Relaxed crystal structures

Sc5Tl2O2 (P4/mmm), relaxed in r2SCAN:
{"group": "P4/mmm", "cell": {"a": 4.38, "c": 8.703}, "sites": [["Sc", "1a", 0, 0, 0], ["Sc", "4i", 0, 0.5, 0.2775], ["Tl", "1c", 0.5, 0.5, 0], ["Tl", "1d", 0.5, 0.5, 0.5], ["O", "2g", 0, 0, 0.2415]]}

Sc3Pd2Au4 (I4/mmm), relaxed in r2SCAN:
{"group": "I4/mmm", "cell": {"a": 3.499, "c": 26.196}, "sites": [["Sc", "2a", 0, 0, 0], ["Sc", "4e", 0, 0, 0.3355], ["Pd", "4e", 0, 0, 0.1121], ["Au", "4e", 0, 0, 0.2199], ["Au", "4e", 0, 0, 0.4451]]}
